Relaxed point defects in SnTe4Ba3 (R3m)

Each is one defect in a periodic cell, named by the atoms that it adds and removes. Nearby atoms may have rearranged, and its site needn't be the most stable one. Unless it was free, the lattice is the bulk crystal's, which may come from another functional.

One interstitial H atom (Ba18HSn6Te24, charge +1), loosely relaxed in r2SCAN:
49
Lattice="4.9535 8.5798 0 9.9071 0 0 0 0 -24.3142" pbc="T T T"
Ba 7.463 4.373 -24.284
Ba 9.892 8.564 -24.274
Ba 2.516 4.296 -24.244
Sn 5.427 8.359 -24.225
H 8.534 0.886 -23.351
Te 2.274 1.284 -22.455
Te 4.996 6.043 -22.464
Te 7.352 1.491 -22.224
Te 9.952 5.723 -22.211
Ba 7.464 7.161 -20.175
Ba 12.439 7.154 -20.185
Ba 9.973 2.887 -20.146
Sn 5.009 2.881 -19.791
Te 4.984 0.288 -18.36
Te 2.762 4.164 -18.372
Te 7.244 4.177 -18.344
Te 0.025 0.019 -18.16
Ba 2.525 1.466 -16.169
Ba 7.443 1.451 -16.126
Ba 4.969 5.731 -16.14
Sn 9.919 5.738 -15.789
Te 9.911 3.156 -14.305
Te 7.67 7.036 -14.328
Te 12.155 7.041 -14.311
Te 4.956 2.889 -14.094
Ba 4.927 0.009 -12.12
Ba 12.368 4.327 -12.099
Ba 7.451 4.357 -12.142
Sn 9.877 0.055 -11.708
Te 2.234 1.345 -10.251
Te 7.597 1.358 -10.247
Te 4.922 6.032 -10.249
Te 9.895 5.757 -10.032
Ba 9.859 2.869 -8.091
Ba 7.396 7.193 -8.076
Ba 12.389 7.239 -8.112
Sn 4.855 2.95 -7.567
Te 4.918 0.342 -6.213
Te 7.158 4.188 -6.217
Te 9.907 0.032 -5.999
Te 12.36 4.349 -5.998
Ba 2.481 1.48 -4.005
Ba 7.433 1.458 -4.011
Ba 4.962 5.743 -3.997
Sn 10.318 5.542 -3.857
Te 9.931 3.175 -2.174
Te 12.197 7.027 -2.161
Te 4.992 2.867 -1.952
Te 7.362 7.248 -1.894

One interstitial H atom (Ba18HSn6Te24, charge -1), loosely relaxed in r2SCAN:
49
Lattice="4.9535 8.5798 0 9.9071 0 0 0 0 -24.3142" pbc="T T T"
Ba 7.488 4.314 -24.28
Ba 12.306 4.35 -24.292
Ba 9.927 8.487 -24.291
Sn 14.857 8.576 -23.892
Te 7.608 1.306 -22.367
Te 2.372 1.377 -22.368
Te 4.931 5.902 -22.37
Te 9.897 5.716 -22.078
Ba 9.912 2.823 -20.239
Ba 7.396 7.17 -20.239
Ba 12.413 7.161 -20.249
Sn 4.931 2.849 -19.887
Te 4.938 0.249 -18.362
Te 2.693 4.149 -18.355
Te 7.213 4.167 -18.38
Te 14.854 8.577 -18.136
Ba 2.504 1.445 -16.216
Ba 7.399 1.442 -16.196
Ba 4.95 5.686 -16.2
Sn 9.9 5.716 -15.831
Te 12.155 7.021 -14.355
Te 9.891 3.119 -14.349
Te 7.652 7.009 -14.346
Te 4.944 2.856 -14.119
Ba 7.447 4.301 -12.178
Ba 12.353 4.29 -12.151
Ba 9.891 8.554 -12.154
Sn 14.843 8.572 -11.829
Te 2.219 1.289 -10.339
Te 7.658 1.274 -10.333
Te 4.926 5.995 -10.337
Te 9.884 5.711 -10.101
Ba 9.884 2.834 -8.101
Ba 7.391 7.152 -8.1
Ba 12.386 7.155 -8.112
Sn 4.907 2.841 -7.794
Te 7.151 4.145 -6.35
Te 4.9 0.269 -6.305
Te 2.684 4.122 -6.294
Te 14.83 8.572 -6.088
Ba 7.374 1.452 -4.059
Ba 2.468 1.43 -4.031
Ba 4.935 5.685 -4.049
Sn 9.991 5.714 -2.822
Te 7.376 7.128 -2.055
Te 9.84 2.719 -2.006
Te 4.926 2.856 -1.97
Te 12.653 7.338 -1.949
H 10.084 5.753 -0.943

One interstitial H atom (Ba18HSn6Te24, atomic moments summing to 0.6 μB), loosely relaxed in r2SCAN:
49
Lattice="4.9535 8.5798 0 9.9071 0 0 0 0 -24.3142" pbc="T T T"
Ba 7.479 4.333 -24.282
Ba 9.896 8.497 -24.273
Ba 12.336 4.322 -24.239
Sn 9.739 0.024 -23.878
Te 2.208 1.287 -22.472
Te 7.585 1.32 -22.376
Te 4.932 6.014 -22.438
Te 9.887 5.712 -22.06
Ba 9.898 2.827 -20.19
Ba 7.395 7.162 -20.191
Ba 12.411 7.165 -20.21
Sn 4.909 2.848 -19.876
Te 4.93 0.277 -18.383
Te 2.696 4.144 -18.369
Te 7.155 4.138 -18.409
Te 14.849 8.576 -18.137
Ba 2.496 1.443 -16.191
Ba 7.404 1.431 -16.17
Ba 4.94 5.696 -16.173
Sn 9.894 5.715 -15.832
Te 9.886 3.131 -14.359
Te 7.654 7.004 -14.354
Te 12.134 7.008 -14.362
Te 4.94 2.854 -14.128
Ba 7.444 4.301 -12.171
Ba 12.35 4.287 -12.142
Ba 9.885 8.552 -12.146
Sn 14.839 8.571 -11.821
Te 2.218 1.289 -10.345
Te 7.649 1.277 -10.34
Te 4.925 5.989 -10.344
Te 9.882 5.709 -10.096
Ba 9.88 2.823 -8.125
Ba 7.382 7.154 -8.12
Ba 12.394 7.158 -8.144
Sn 4.91 2.838 -7.801
Te 7.158 4.147 -6.352
Te 4.91 0.257 -6.305
Te 2.68 4.128 -6.294
Te 14.827 8.572 -6.061
Ba 2.496 1.44 -4.096
Ba 7.362 1.465 -4.115
Ba 4.937 5.665 -4.105
Sn 10.127 5.688 -2.697
Te 7.549 7.044 -2.201
Te 9.864 2.752 -2.018
Te 4.933 2.86 -1.959
Te 12.752 7.388 -1.855
H 10.17 5.753 -0.839
